Relaxed structures from a DFT study of gaseous PH(tBu); name: (tert-butyl)hydridophosphorus

They can include metastable forms and fragments. An ion may have rearranged or come apart. Learned potentials proposed many of the starting structures.

The neutral form of PH(tBu) (4 C, 10 H and 1 P atoms, doublet), relaxed in ωB97X-D3(BJ):
15
pbc="F F F"
P -1.287 0.245 1.624
H -0.512 1.298 2.192
C -0.109 1.26 -0.686
C -0.181 -0.027 0.149
C 1.224 -0.427 0.624
C -0.794 -1.161 -0.687
H 0.341 2.085 -0.112
H -1.109 1.581 -1.02
H 0.51 1.094 -1.585
H 1.691 0.377 1.215
H 1.874 -0.632 -0.245
H 1.196 -1.336 1.247
H -0.865 -2.095 -0.106
H -1.807 -0.901 -1.033
H -0.172 -1.361 -1.576

The cation of PH(tBu) (4 C, 10 H and 1 P atoms, charge +1, singlet), relaxed in ωB97X-D3(BJ):
15
pbc="F F F"
P 0.925 0.534 0.474
H 1.415 1.84 0.418
C -1.1 1.349 -1.134
C -0.451 0.232 -0.37
C 1.86 -0.646 1.44
C -1.092 -1.121 -0.408
H -1.164 1.066 -2.198
H -0.566 2.306 -1.053
H -2.13 1.484 -0.768
H 1.914 -0.302 2.484
H 2.874 -0.739 1.025
H 1.356 -1.621 1.401
H -0.561 -1.884 0.175
H -2.124 -1.04 -0.029
H -1.156 -1.457 -1.456

The anion of PH(tBu) (4 C, 10 H and 1 P atoms, charge -1, singlet), relaxed in ωB97X-D3(BJ):
15
pbc="F F F"
P -0.878 1.112 1.61
H 0.112 0.679 2.554
C -0.135 -1.368 0.404
C -0.143 0.147 0.147
C -1.032 0.433 -1.072
C 1.291 0.595 -0.176
H -1.155 -1.728 0.614
H 0.484 -1.608 1.284
H 0.269 -1.931 -0.466
H -0.665 -0.098 -1.974
H -1.053 1.514 -1.291
H -2.07 0.112 -0.879
H 1.707 0.048 -1.051
H 1.955 0.417 0.686
H 1.317 1.675 -0.391
